Relaxed structures from a DFT study of interstitial H in amorphous Sn-Zn oxide (Sn:Zn = 1:2)

They can include metastable forms and reference structures, such as a clean host or a free molecule. Learned potentials proposed many of the starting structures, and made any amorphous part.

A periodic cell (HO88Sn22Zn44, charge +1), relaxed in HSE06:
155
Lattice="12.3162 0 0 0 12.3162 0 0 0 12.3162" pbc="T T T"
O 4.581 7.675 0.097
O 1.854 1.612 0.213
O 4.844 0.947 0.487
O 10.723 2.325 0.49
Zn 3.753 2.672 0.467
O 0.063 4.689 0.552
Zn 1.108 7.455 0.572
Zn 7.511 7.065 0.666
Zn 6.711 1.7 0.762
O 2.065 9.094 0.786
O 4.954 10.317 0.78
Zn 10.738 0.409 0.937
O 5.607 3.483 0.903
O 2.565 6.062 0.906
Sn 10.924 6.136 0.903
O 11.404 9.817 0.891
O 9.405 7.499 0.99
Sn 0.855 10.641 1.406
O 8.134 3.035 1.475
Sn 9.512 9.512 1.547
O 7.434 9.316 1.791
O 2.618 11.608 1.842
Sn 4.278 6.744 1.867
O 2.451 3.146 2.039
Zn 1.306 4.822 2.03
O 6.231 6.12 1.984
O 9.347 11.617 1.952
Sn 4.693 11.867 1.998
O 0.049 0.199 2.078
Zn 9.963 3.11 2.096
O 12.281 7.154 2.125
Sn 1.96 1.167 2.241
O 6.667 0.381 2.399
Sn 6.768 4.191 2.375
O 10.242 5.033 2.412
O 3.935 1.101 3.081
O 4.537 8.308 3.116
O 0.956 9.891 3.345
Zn 3.638 3.701 3.402
O 3.63 5.663 3.412
O 10.274 9.08 3.41
Sn 6.393 9.166 3.514
Sn 8.328 12.175 3.578
O 10.977 2.722 3.653
O 5.22 10.808 3.749
O 5.515 3.422 3.768
Zn 5.755 1.493 3.943
O 7.941 4.587 3.944
O 0.743 4.747 3.914
Sn 12.1 8.19 3.909
Zn 11.736 1.015 4.033
Zn 2.913 9.009 3.977
O 7.512 7.67 4.114
O 1.443 0.953 4.161
Sn 11.099 4.678 4.222
O 7.843 10.41 4.451
O 10.071 0.075 4.63
Zn 9.365 7.742 4.612
Zn 2.174 5.789 4.72
Zn 6.955 6.003 4.694
O 10.963 6.634 4.677
O 1.638 7.697 4.711
O 7.615 1.331 4.785
Zn 1.44 11.3 4.791
Zn 3.045 1.461 5.233
O 3.098 3.434 5.326
Zn 8.207 3.225 5.351
O 3.018 10.355 5.409
Zn 10.876 10.683 5.403
O 4.806 0.663 5.643
Zn 4.844 4.051 5.837
O 10.002 4.095 5.814
O 11.709 9.015 5.764
O 5.892 9.128 5.893
Sn 4.857 10.967 5.853
O 0.027 11.937 5.937
O 5.834 5.816 6.173
Zn 9.576 0.614 6.52
O 6.528 3.266 6.525
Sn 7.859 9.829 6.492
Zn 1.573 3.645 6.621
O 8.978 8.162 6.553
Zn 6.388 1.31 6.672
O 1.863 5.693 6.694
Zn 1.443 7.721 6.678
O 6.705 11.513 6.748
O 9.499 10.942 6.824
Zn 5.316 7.524 6.938
O 2.319 1.113 7.018
O 12.16 2.755 7.158
O 8.774 2.148 7.373
Sn 0.423 0.817 7.467
O 3.466 7.614 7.591
Zn 10.905 8.474 7.637
Sn 10.149 3.687 7.781
O 8.532 5.027 7.896
O 4.559 4.396 7.993
Sn 6.545 4.744 7.978
Zn 8.421 6.979 8.041
O 4.457 10.859 7.991
O 10.942 0.596 8.235
O 0.452 8.247 8.224
Zn 3.276 0.062 8.308
Sn 3.008 5.684 8.397
O 2.232 3.713 8.476
O 7.51 9.605 8.524
O 6.09 0.993 8.643
O 6.481 6.786 8.588
Zn 9.995 11.262 8.713
Zn 3.574 9.126 8.806
O 11.319 4.835 8.897
Sn 6.485 11.288 8.856
O 1.284 11.912 8.981
O 9.784 7.591 9.243
O 8.374 12.206 9.247
Sn 7.813 1.888 9.342
Zn 0.72 10.034 9.256
Zn 3.799 2.99 9.368
Zn 0.604 3.917 9.432
O 11.094 9.982 9.524
O 6.691 3.552 9.61
O 9.618 2.791 9.738
O 3.463 1.171 9.913
O 1.605 5.73 9.93
O 4.144 6.228 10.024
Zn 0.805 7.466 10.015
Zn 10.948 1.357 10.096
Zn 10.642 6.114 10.165
O 2.136 8.955 10.219
O 4.875 9.067 10.227
O 0.431 2.088 10.376
Zn 8.833 8.85 10.35
Sn 5.758 7.247 10.542
Sn 1.758 0.414 10.88
O 6.411 11.404 10.862
Zn 4.781 0.128 11.078
O 3.224 11.301 11.121
O 3.888 3.756 11.184
Zn 8.439 12.002 11.315
O 10.361 0.061 11.361
O 7.789 1.632 11.409
Zn 5.834 4.17 11.355
Zn 2.942 5.462 11.403
O 7.244 8.295 11.359
Zn 11.119 10.551 11.382
O 6.826 5.79 11.5
H 8.697 5.46 11.586
O 11.865 7.079 11.563
O 9.62 5.133 11.689
Zn 9.217 3.059 11.78
Sn 3.553 9.445 11.782
O 0.615 11.387 11.811
O 8.975 10.123 11.889
Zn 0.203 2.871 12.252
Zn 6.692 9.922 12.266

A periodic cell (HO88Sn22Zn44, charge +1), relaxed in r2SCAN:
155
Lattice="12.3162 0 0 0 12.3162 0 0 0 12.3162" pbc="T T T"
O 4.535 7.712 0.093
O 1.852 1.624 0.23
O 10.72 2.377 0.432
O 4.84 0.939 0.478
Zn 3.743 2.658 0.492
O 0.143 4.681 0.556
Zn 1.074 7.521 0.556
H 6.213 5.93 0.732
Zn 6.739 1.668 0.759
O 4.988 10.295 0.793
Zn 10.734 0.473 0.942
O 5.616 3.408 0.908
O 2.509 6.082 0.908
Sn 10.979 6.094 0.9
O 2.084 9.105 0.867
O 11.418 9.797 0.913
O 9.496 7.523 1.022
Sn 0.844 10.66 1.447
O 8.153 3.033 1.497
Sn 9.509 9.519 1.551
O 6.043 5.986 1.8
O 7.456 9.522 1.814
Sn 4.15 6.809 1.881
O 2.617 11.619 1.862
O 9.39 11.662 1.942
Sn 4.701 11.866 1.994
O 0.034 0.23 2.1
Zn 9.987 3.078 2.091
O 2.452 3.171 2.06
Zn 1.302 4.849 2.087
O 0.016 7.119 2.163
Sn 1.956 1.187 2.275
O 6.666 0.405 2.406
Sn 6.754 4.131 2.417
O 10.265 4.999 2.419
O 3.94 1.11 3.099
O 4.505 8.34 3.131
Zn 3.619 3.72 3.434
O 3.594 5.683 3.443
O 10.262 9.097 3.449
O 0.938 9.916 3.397
Sn 6.392 9.187 3.485
Sn 8.334 12.181 3.568
O 10.974 2.692 3.663
O 5.486 3.417 3.819
O 5.207 10.826 3.771
Sn 12.082 8.178 3.934
Zn 5.74 1.478 3.977
O 7.917 4.617 3.97
O 0.748 4.724 3.974
O 7.462 7.602 3.959
Zn 2.881 9.051 3.978
Zn 11.73 0.992 4.067
O 1.438 0.961 4.205
Sn 11.087 4.661 4.241
Zn 9.3 7.702 4.54
O 7.844 10.409 4.465
O 10.066 0.06 4.66
O 10.921 6.63 4.691
O 1.639 7.715 4.729
O 7.604 1.339 4.803
Zn 2.165 5.81 4.755
Zn 6.963 6.021 4.786
Zn 1.435 11.319 4.843
Zn 3.041 1.47 5.265
Zn 8.188 3.218 5.366
O 3.075 3.444 5.352
Zn 10.87 10.662 5.415
O 2.995 10.35 5.452
O 4.799 0.674 5.681
O 9.952 4.093 5.817
O 11.702 8.998 5.821
Zn 4.818 4.036 5.875
O 5.891 9.117 5.907
Sn 4.85 10.964 5.874
O 0.006 11.93 5.974
O 5.798 5.822 6.212
Zn 9.562 0.612 6.535
O 6.511 3.265 6.546
O 8.879 8.104 6.474
Sn 7.867 9.832 6.493
Zn 1.513 3.678 6.597
Zn 6.391 1.31 6.712
O 1.824 5.721 6.705
Zn 1.469 7.783 6.688
O 6.709 11.519 6.783
O 9.517 10.934 6.857
O 2.318 1.115 7.044
Zn 5.306 7.546 6.972
O 12.127 2.768 7.118
O 8.752 2.137 7.393
Sn 0.411 0.836 7.498
O 3.454 7.636 7.606
Zn 10.941 8.427 7.628
Sn 10.148 3.691 7.791
O 8.517 5.031 7.914
O 4.534 4.373 8.03
Sn 6.526 4.747 8.008
Zn 8.406 6.979 8.024
O 4.45 10.851 8.016
Zn 3.271 0.049 8.318
O 10.926 0.638 8.279
O 0.491 8.271 8.253
Sn 2.973 5.687 8.406
O 2.181 3.71 8.457
O 6.465 6.779 8.633
O 7.552 9.6 8.551
O 6.083 1.003 8.691
Zn 10.021 11.292 8.74
Zn 3.55 9.148 8.827
O 11.322 4.876 8.884
Sn 6.49 11.283 8.896
O 1.277 11.897 8.999
O 9.826 7.599 9.16
Zn 0.708 10.033 9.284
O 8.385 12.201 9.279
Sn 7.831 1.89 9.379
Zn 3.736 2.981 9.356
Zn 0.581 3.942 9.466
O 11.069 9.975 9.561
O 6.718 3.582 9.664
O 9.629 2.843 9.76
O 3.469 1.173 9.912
O 1.568 5.715 9.951
O 4.088 6.236 10.045
Zn 0.798 7.471 10.039
Zn 10.93 1.398 10.164
Zn 10.611 6.115 10.185
Zn 8.866 8.999 10.159
O 4.888 9.122 10.231
O 2.14 8.963 10.259
O 0.437 2.098 10.366
Sn 5.683 7.282 10.568
Sn 1.755 0.42 10.893
O 6.436 11.383 10.912
Zn 4.808 0.135 11.064
O 3.238 11.326 11.134
O 3.83 3.736 11.193
O 7.35 8.211 11.197
Zn 5.786 4.042 11.338
O 10.372 0.055 11.382
O 7.83 1.666 11.439
Zn 2.89 5.443 11.425
Zn 11.126 10.545 11.416
Zn 8.442 12.013 11.37
O 11.902 7.131 11.57
O 6.542 5.783 11.713
Zn 9.221 3.281 11.777
O 9.659 5.283 11.752
Sn 3.545 9.479 11.815
O 0.622 11.376 11.83
O 8.966 10.113 11.863
Zn 8.248 6.695 12.124
Zn 0.233 2.884 12.252
Zn 6.757 9.815 12.268

A periodic cell (HO88Sn22Zn44, charge +1), relaxed in HSE06:
155
Lattice="12.3162 0 0 0 12.3162 0 0 0 12.3162" pbc="T T T"
O 4.524 7.71 0.11
O 1.862 1.61 0.238
O 10.713 2.372 0.447
O 4.852 0.921 0.488
Zn 3.757 2.643 0.499
O 0.129 4.678 0.578
Zn 1.08 7.511 0.58
Zn 6.748 1.66 0.766
H 6.202 5.916 0.758
O 4.985 10.303 0.781
Zn 10.73 0.462 0.941
O 5.63 3.395 0.907
O 2.518 6.079 0.913
Sn 10.982 6.103 0.901
O 2.071 9.115 0.852
O 11.404 9.833 0.911
O 9.511 7.537 1.001
Sn 0.84 10.663 1.439
O 8.141 3.015 1.533
Sn 9.507 9.524 1.541
O 6.02 5.955 1.81
O 7.459 9.517 1.808
Sn 4.149 6.803 1.886
O 2.616 11.605 1.862
O 9.377 11.659 1.953
Sn 4.7 11.855 1.994
O 0.048 0.23 2.089
O 2.455 3.146 2.071
Zn 9.985 3.109 2.088
Zn 1.308 4.828 2.089
O 12.314 7.136 2.169
Sn 1.969 1.167 2.271
O 6.664 0.383 2.421
Sn 6.742 4.109 2.425
O 10.263 5.025 2.423
O 3.938 1.084 3.089
O 4.506 8.333 3.122
Zn 3.611 3.723 3.448
O 3.58 5.687 3.439
O 10.256 9.093 3.424
O 0.922 9.913 3.385
Sn 6.391 9.195 3.464
Sn 8.332 12.174 3.574
O 10.977 2.719 3.66
O 5.48 3.397 3.811
O 5.202 10.809 3.765
Sn 12.067 8.188 3.935
Zn 11.729 1.013 4.038
Zn 5.739 1.46 3.972
O 7.886 4.621 3.968
O 0.736 4.737 3.976
O 7.444 7.621 3.955
Zn 2.879 9.049 3.983
O 1.44 0.951 4.19
Sn 11.085 4.678 4.235
Zn 9.295 7.728 4.537
O 7.827 10.415 4.463
O 10.067 0.073 4.645
Zn 2.146 5.829 4.75
O 10.915 6.637 4.679
O 1.617 7.731 4.74
O 7.615 1.332 4.801
Zn 6.947 6.038 4.773
Zn 1.43 11.313 4.832
Zn 3.038 1.459 5.268
Zn 8.187 3.231 5.365
O 3.085 3.429 5.359
O 3.005 10.359 5.445
Zn 10.865 10.681 5.425
O 4.8 0.656 5.671
O 9.974 4.093 5.816
O 11.658 8.996 5.809
Zn 4.822 4.04 5.888
O 5.884 9.129 5.925
Sn 4.852 10.957 5.875
O 0.013 11.929 5.978
O 5.809 5.824 6.221
Zn 9.554 0.623 6.519
O 8.828 8.108 6.46
Sn 7.852 9.838 6.488
O 6.516 3.272 6.551
Zn 1.534 3.675 6.61
Zn 6.385 1.316 6.697
O 1.862 5.717 6.714
Zn 1.499 7.764 6.707
O 9.492 10.946 6.842
O 6.702 11.519 6.775
O 2.311 1.1 7.044
Zn 5.318 7.543 6.986
O 12.143 2.765 7.146
O 8.768 2.153 7.396
Sn 0.413 0.831 7.49
O 3.469 7.626 7.632
Zn 10.961 8.433 7.644
Sn 10.145 3.697 7.785
O 8.516 5.026 7.896
O 4.548 4.382 8.037
Sn 6.532 4.749 8.007
Zn 8.414 6.973 8.012
O 4.463 10.86 8.018
Zn 3.26 0.043 8.329
O 10.937 0.637 8.267
O 0.508 8.284 8.251
Sn 2.995 5.681 8.415
O 2.202 3.715 8.465
O 7.553 9.631 8.543
O 6.471 6.766 8.65
O 6.107 1.018 8.674
Zn 10.019 11.3 8.716
Zn 3.565 9.148 8.844
O 11.312 4.864 8.883
Sn 6.503 11.312 8.875
O 1.27 11.915 9.007
O 9.827 7.599 9.153
Zn 0.709 10.044 9.297
O 8.387 12.222 9.269
Sn 7.838 1.903 9.374
Zn 3.735 2.976 9.378
Zn 0.583 3.934 9.442
O 11.065 9.986 9.549
O 6.73 3.588 9.655
O 9.63 2.839 9.75
O 3.464 1.16 9.924
O 1.588 5.718 9.936
Zn 0.82 7.471 10.036
Zn 10.941 1.395 10.146
O 4.104 6.225 10.051
Zn 8.845 8.998 10.147
Zn 10.612 6.113 10.189
O 2.143 8.97 10.264
O 4.88 9.098 10.261
O 0.442 2.101 10.388
Sn 5.683 7.272 10.582
Sn 1.756 0.421 10.901
O 6.429 11.381 10.877
Zn 4.797 0.106 11.083
O 3.222 11.314 11.141
O 3.841 3.732 11.205
O 7.346 8.199 11.192
Zn 5.795 4.047 11.339
Zn 8.444 12.018 11.345
O 10.369 0.065 11.377
O 7.827 1.674 11.428
Zn 2.897 5.437 11.424
Zn 11.116 10.559 11.407
O 11.921 7.111 11.572
O 6.536 5.79 11.73
Zn 9.24 3.272 11.763
O 9.666 5.286 11.763
Sn 3.54 9.474 11.823
O 0.62 11.387 11.83
O 8.954 10.117 11.86
Zn 8.247 6.691 12.132
Zn 0.226 2.875 12.27
Zn 6.758 9.812 12.254

A periodic cell (HO88Sn22Zn44, charge +1), relaxed in r2SCAN:
155
Lattice="12.3162 0 0 0 12.3162 0 0 0 12.3162" pbc="T T T"
O 1.857 1.629 0.216
O 4.519 7.678 0.184
O 10.734 2.389 0.431
O 4.855 0.94 0.462
Zn 3.754 2.655 0.495
O 0.212 4.71 0.545
Zn 1.129 7.472 0.584
Zn 6.731 1.675 0.736
O 2.083 9.104 0.816
O 4.977 10.261 0.772
Zn 10.729 0.485 0.942
O 5.601 3.461 0.875
O 2.612 6.049 0.93
Sn 10.987 6.1 0.889
O 11.414 9.796 0.905
O 9.476 7.514 1.027
O 8.154 3.016 1.441
Sn 0.843 10.65 1.424
Sn 9.507 9.515 1.553
O 7.447 9.502 1.802
O 2.624 11.607 1.808
O 9.39 11.661 1.936
Sn 4.245 6.662 2.04
Sn 4.705 11.854 1.971
O 0.04 0.218 2.079
Zn 9.971 3.077 2.086
O 2.447 3.152 2.062
Zn 1.314 4.843 2.132
O 0.04 7.102 2.169
Sn 1.957 1.166 2.256
O 6.104 6.014 2.329
O 6.663 0.399 2.395
Sn 6.762 4.113 2.382
O 10.291 4.993 2.404
O 3.934 1.088 3.076
O 4.511 8.306 3.158
O 10.274 9.095 3.445
O 0.966 9.901 3.369
Zn 3.607 3.649 3.46
O 3.472 5.605 3.525
Sn 6.399 9.197 3.484
Sn 8.34 12.19 3.558
O 10.939 2.677 3.662
O 5.186 10.814 3.747
O 5.487 3.372 3.793
O 7.946 4.564 3.944
Sn 12.095 8.18 3.925
Zn 5.739 1.452 3.974
O 0.719 4.68 4
Zn 2.884 9.033 3.974
Zn 11.734 0.994 4.053
O 1.437 0.936 4.188
Sn 11.06 4.647 4.245
O 7.498 7.717 4.152
Zn 6.792 6.018 4.457
O 7.831 10.439 4.461
O 10.077 0.059 4.643
Zn 9.34 7.695 4.589
O 10.945 6.623 4.699
O 1.638 7.706 4.742
O 7.61 1.321 4.811
Zn 2.079 5.782 4.834
Zn 1.42 11.294 4.84
Zn 3.02 1.447 5.27
Zn 8.17 3.229 5.35
O 3.072 3.414 5.384
Zn 10.864 10.666 5.412
O 2.986 10.336 5.451
O 4.782 0.659 5.668
Zn 4.821 4.067 5.805
O 9.958 4.071 5.829
O 11.743 9.02 5.799
O 5.877 9.133 5.899
Sn 4.837 10.956 5.869
O 0.007 11.929 5.973
O 5.809 5.795 6.077
Zn 9.514 0.625 6.496
O 6.478 3.238 6.522
O 9.008 8.17 6.533
Sn 7.863 9.828 6.481
Zn 1.547 3.669 6.646
Zn 6.372 1.292 6.707
Zn 1.438 7.798 6.697
O 1.787 5.737 6.775
Zn 5.271 7.496 6.817
O 9.498 10.963 6.836
O 6.697 11.518 6.777
O 2.304 1.124 7.052
O 12.146 2.781 7.164
O 8.734 2.141 7.392
Sn 0.397 0.832 7.497
O 3.478 7.632 7.61
Zn 10.918 8.435 7.607
Sn 10.15 3.676 7.797
Sn 6.543 4.731 7.933
O 8.526 5.023 7.908
O 4.545 4.467 8.043
Zn 8.462 6.962 7.978
O 4.441 10.843 8.017
Zn 3.266 0.046 8.31
O 10.913 0.651 8.277
O 0.461 8.289 8.262
O 2.215 3.738 8.497
Sn 2.978 5.732 8.458
O 6.477 6.797 8.475
O 7.538 9.589 8.535
O 6.06 0.987 8.691
Zn 10.008 11.303 8.715
Zn 3.568 9.151 8.816
O 11.308 4.871 8.896
Sn 6.496 11.276 8.887
O 1.264 11.901 8.993
O 9.83 7.571 9.183
Zn 3.802 2.994 9.317
Zn 0.682 10.047 9.286
O 8.375 12.205 9.273
Sn 7.81 1.896 9.368
Zn 0.569 3.929 9.429
O 6.662 3.56 9.602
O 11.03 9.98 9.565
O 9.611 2.846 9.759
O 3.462 1.201 9.878
O 1.543 5.736 9.966
Zn 0.759 7.494 10.05
Zn 10.918 1.408 10.16
Zn 10.559 6.08 10.205
O 4.061 6.33 10.165
O 2.143 8.986 10.234
Zn 8.936 8.984 10.191
O 4.88 9.082 10.267
O 0.427 2.106 10.365
Sn 5.832 7.279 10.366
Sn 1.746 0.447 10.871
O 6.419 11.386 10.901
Zn 4.825 0.205 11.012
O 3.256 11.378 11.089
O 3.828 3.713 11.175
O 7.375 8.251 11.184
Zn 5.771 4.124 11.321
O 10.371 0.071 11.385
O 7.816 1.658 11.419
Zn 2.746 5.279 11.441
Zn 11.122 10.567 11.418
Zn 8.441 12.019 11.36
O 6.604 5.805 11.498
O 11.922 7.143 11.599
Zn 9.214 3.285 11.779
O 9.663 5.274 11.784
Sn 3.518 9.555 11.782
O 0.64 11.367 11.8
H 4.026 7.053 11.933
O 8.975 10.132 11.877
Zn 6.763 9.826 12.241
Zn 0.238 2.901 12.256
Zn 8.136 6.665 12.252

A periodic cell (HO88Sn22Zn44, charge +1), relaxed in HSE06:
155
Lattice="12.3162 0 0 0 12.3162 0 0 0 12.3162" pbc="T T T"
O 1.866 1.615 0.225
O 4.509 7.684 0.212
O 4.863 0.922 0.471
O 10.724 2.388 0.451
Zn 3.762 2.64 0.498
O 0.198 4.707 0.57
Zn 1.136 7.464 0.605
Zn 6.734 1.674 0.741
O 2.069 9.114 0.8
O 4.973 10.273 0.76
Zn 10.724 0.479 0.949
O 5.606 3.448 0.878
O 2.623 6.048 0.928
Sn 10.992 6.11 0.893
O 11.403 9.832 0.91
O 9.495 7.529 1.004
Sn 0.84 10.654 1.42
O 8.14 3.022 1.456
Sn 9.504 9.519 1.543
O 7.448 9.493 1.799
O 2.624 11.594 1.811
O 9.377 11.658 1.949
Sn 4.239 6.661 2.043
Sn 4.707 11.844 1.972
O 0.054 0.221 2.073
O 2.448 3.127 2.07
Zn 9.962 3.116 2.086
Zn 1.322 4.824 2.135
O 0.026 7.12 2.174
Sn 1.971 1.147 2.255
O 6.074 5.983 2.334
O 6.664 0.384 2.408
Sn 6.745 4.099 2.389
O 10.29 5.024 2.413
O 3.935 1.065 3.066
O 4.514 8.299 3.154
O 10.267 9.084 3.418
O 0.952 9.9 3.36
Zn 3.597 3.651 3.471
O 3.448 5.608 3.511
Sn 6.4 9.2 3.47
Sn 8.337 12.179 3.565
O 10.935 2.704 3.661
O 5.189 10.798 3.742
O 5.479 3.356 3.789
O 7.924 4.559 3.938
Sn 12.08 8.19 3.924
Zn 11.733 1.017 4.027
Zn 5.738 1.437 3.969
O 0.706 4.689 4.005
Zn 2.882 9.031 3.98
O 7.479 7.723 4.142
O 1.441 0.928 4.176
Sn 11.058 4.664 4.243
Zn 6.781 6.021 4.446
O 7.822 10.439 4.462
O 10.077 0.072 4.628
Zn 9.331 7.716 4.582
O 10.94 6.631 4.693
O 7.621 1.311 4.813
Zn 2.058 5.802 4.825
O 1.617 7.723 4.753
Zn 1.418 11.291 4.832
Zn 3.018 1.436 5.277
Zn 8.173 3.238 5.349
O 3.083 3.4 5.39
O 3 10.345 5.444
Zn 10.861 10.69 5.421
O 4.784 0.64 5.658
Zn 4.828 4.066 5.812
O 9.979 4.072 5.831
O 11.704 9.024 5.78
O 5.878 9.14 5.914
Sn 4.844 10.949 5.87
O 0.014 11.932 5.977
O 5.818 5.795 6.083
Zn 9.498 0.636 6.477
O 6.485 3.243 6.527
O 8.979 8.178 6.524
Sn 7.853 9.834 6.479
Zn 6.364 1.296 6.696
Zn 1.563 3.667 6.652
Zn 1.466 7.78 6.717
O 1.823 5.734 6.779
Zn 5.281 7.493 6.827
O 9.476 10.977 6.825
O 6.691 11.516 6.768
O 2.298 1.104 7.054
O 12.16 2.776 7.191
O 8.75 2.154 7.398
Sn 0.399 0.828 7.494
O 3.491 7.622 7.633
Zn 10.923 8.418 7.59
Sn 10.145 3.68 7.794
Sn 6.547 4.728 7.931
O 8.521 5.019 7.888
O 4.558 4.471 8.049
Zn 8.465 6.957 7.973
O 4.454 10.846 8.018
Zn 3.252 0.031 8.324
O 10.926 0.651 8.274
O 0.463 8.301 8.255
O 2.233 3.741 8.499
Sn 2.998 5.723 8.463
O 6.482 6.784 8.489
O 7.54 9.617 8.524
O 6.083 0.999 8.674
Zn 10.007 11.314 8.695
Zn 3.583 9.15 8.835
O 11.3 4.856 8.895
Sn 6.511 11.301 8.866
O 1.253 11.914 9.004
O 9.837 7.565 9.17
Zn 3.796 2.985 9.336
Zn 0.669 10.053 9.294
O 8.377 12.224 9.267
Sn 7.816 1.906 9.366
Zn 0.571 3.914 9.405
O 6.679 3.568 9.595
O 11.013 9.991 9.573
O 9.609 2.845 9.755
O 3.456 1.186 9.891
O 1.564 5.737 9.949
Zn 0.781 7.494 10.043
Zn 10.925 1.408 10.149
Zn 10.572 6.079 10.209
O 4.075 6.324 10.169
O 2.143 8.994 10.235
Zn 8.942 8.988 10.178
O 4.871 9.053 10.3
O 0.432 2.108 10.388
Sn 5.837 7.268 10.368
Sn 1.745 0.449 10.88
O 6.41 11.377 10.866
Zn 4.814 0.174 11.03
O 3.238 11.366 11.094
O 3.837 3.709 11.183
O 7.381 8.24 11.161
Zn 5.776 4.128 11.325
Zn 8.441 12.024 11.341
O 10.365 0.085 11.387
O 7.806 1.661 11.409
Zn 2.764 5.284 11.434
Zn 11.114 10.589 11.421
O 6.593 5.815 11.514
O 11.943 7.122 11.6
Zn 9.223 3.278 11.776
O 9.673 5.279 11.793
Sn 3.511 9.553 11.789
O 0.638 11.381 11.807
H 4.043 7.062 11.944
O 8.959 10.136 11.881
Zn 8.151 6.666 12.238
Zn 6.764 9.815 12.225
Zn 0.229 2.892 12.277

A periodic cell (HO88Sn22Zn44, charge -1), relaxed in r2SCAN:
155
Lattice="12.3162 0 0 0 12.3162 0 0 0 12.3162" pbc="T T T"
O 4.612 7.735 0.085
O 1.853 1.631 0.216
O 10.81 2.43 0.246
O 4.721 0.929 0.439
Zn 3.671 2.71 0.446
Zn 1.092 7.533 0.587
Zn 6.515 1.699 0.686
O 0.18 4.676 0.685
O 5.536 3.429 0.84
O 2.072 9.143 0.85
O 4.961 10.318 0.803
O 2.567 6.141 0.857
Sn 10.991 6.085 0.921
O 11.43 9.724 0.865
Zn 10.597 0.501 1.026
O 9.454 7.444 1.04
Sn 0.798 10.684 1.414
Sn 9.509 9.434 1.533
O 7.429 9.389 1.769
O 2.569 11.654 1.84
Sn 4.287 6.756 1.853
O 9.373 11.441 1.899
H 8.408 2.171 1.982
Zn 10.597 3.07 2.015
Sn 4.637 11.891 1.996
O 12.315 0.246 2.055
O 2.427 3.183 2.073
Zn 1.41 4.949 2.188
O 0.005 7.131 2.181
Sn 1.897 1.216 2.282
Sn 6.999 4.181 2.257
O 6.085 6.022 2.324
O 6.604 0.455 2.359
O 9.145 1.677 2.387
O 10.296 4.937 2.444
O 3.922 1.151 3.091
O 4.504 8.328 3.13
Zn 3.76 3.697 3.339
O 3.437 5.649 3.326
O 10.226 9.003 3.435
O 0.911 9.933 3.371
Sn 8.386 12.301 3.415
Sn 6.385 9.249 3.457
O 11.493 2.78 3.656
O 5.612 3.444 3.743
O 5.14 10.842 3.758
Zn 2.888 9.073 3.941
Zn 5.76 1.523 3.968
O 7.972 4.755 4.027
Sn 12.061 8.2 3.955
O 0.764 4.902 4.058
O 1.463 0.884 4.209
Zn 11.758 1.016 4.242
Sn 11.121 4.683 4.303
O 7.408 7.775 4.252
Zn 6.603 6.06 4.373
O 7.79 10.535 4.424
O 10.08 0.065 4.583
Zn 9.263 7.636 4.6
Zn 2.237 5.893 4.793
O 10.91 6.641 4.764
O 1.633 7.781 4.75
O 7.632 1.301 4.893
Zn 1.387 11.28 4.865
Zn 3.027 1.482 5.25
Zn 8.079 3.331 5.284
O 3.094 3.448 5.286
Zn 10.83 10.733 5.445
O 2.974 10.352 5.46
O 4.786 0.696 5.67
O 9.972 3.922 5.783
Zn 4.825 4.074 5.79
O 11.715 9.095 5.809
Sn 4.823 10.991 5.881
O 5.855 9.187 5.959
O 12.295 12 5.994
O 5.74 5.834 6.085
Zn 9.134 0.664 6.267
Sn 7.842 9.87 6.44
O 6.477 3.264 6.53
Zn 1.526 3.712 6.514
O 9.003 8.224 6.554
O 1.818 5.762 6.702
Zn 1.466 7.843 6.701
Zn 6.305 1.339 6.774
O 9.429 11.079 6.815
O 6.684 11.562 6.814
Zn 5.299 7.536 6.892
O 2.304 1.133 7.042
O 12.151 2.807 7.124
Sn 0.397 0.878 7.541
O 8.705 2.107 7.467
O 3.446 7.672 7.57
Zn 10.903 8.506 7.65
Sn 10.126 3.63 7.779
O 8.523 5.034 7.848
Sn 6.528 4.767 7.949
O 4.539 4.415 8.016
Zn 8.426 6.987 7.986
O 4.432 10.867 8.024
Zn 3.246 0.05 8.306
O 0.455 8.288 8.258
O 2.192 3.728 8.383
Sn 2.975 5.712 8.378
O 10.999 0.724 8.458
O 6.461 6.804 8.539
O 7.557 9.622 8.529
Zn 10.011 11.415 8.664
O 6.05 0.991 8.758
Zn 3.551 9.149 8.821
O 11.273 4.851 8.878
Sn 6.485 11.273 8.915
O 1.304 11.883 8.986
O 9.812 7.58 9.188
Zn 3.72 2.992 9.311
Zn 0.679 10.046 9.319
O 8.362 12.22 9.349
Sn 7.813 1.897 9.426
Zn 0.573 3.943 9.357
O 11.022 10.034 9.485
O 6.684 3.573 9.604
O 9.613 2.845 9.774
O 3.455 1.184 9.897
O 1.546 5.713 9.904
O 4.047 6.326 10.008
Zn 0.78 7.467 10.036
Zn 10.581 6.102 10.192
Zn 8.844 8.979 10.151
O 4.897 9.141 10.216
Zn 10.955 1.429 10.305
O 0.493 2.129 10.335
O 2.134 8.951 10.252
Sn 5.707 7.281 10.526
Sn 1.753 0.417 10.88
Zn 4.784 0.128 11.025
O 6.436 11.395 10.951
O 3.77 3.775 11.124
O 3.226 11.31 11.108
O 7.341 8.219 11.205
Zn 5.744 4.078 11.307
Zn 2.88 5.494 11.387
Zn 11.056 10.557 11.394
Zn 8.412 11.988 11.41
O 10.312 0.068 11.465
O 6.578 5.758 11.511
O 7.834 1.773 11.555
O 11.923 7.093 11.589
Zn 9.289 3.357 11.694
O 9.678 5.286 11.777
Sn 3.548 9.467 11.813
O 8.998 10.065 11.829
O 0.589 11.37 11.77
Zn 0.363 2.978 12.176
Zn 8.105 6.626 12.252
Zn 6.712 9.777 12.271
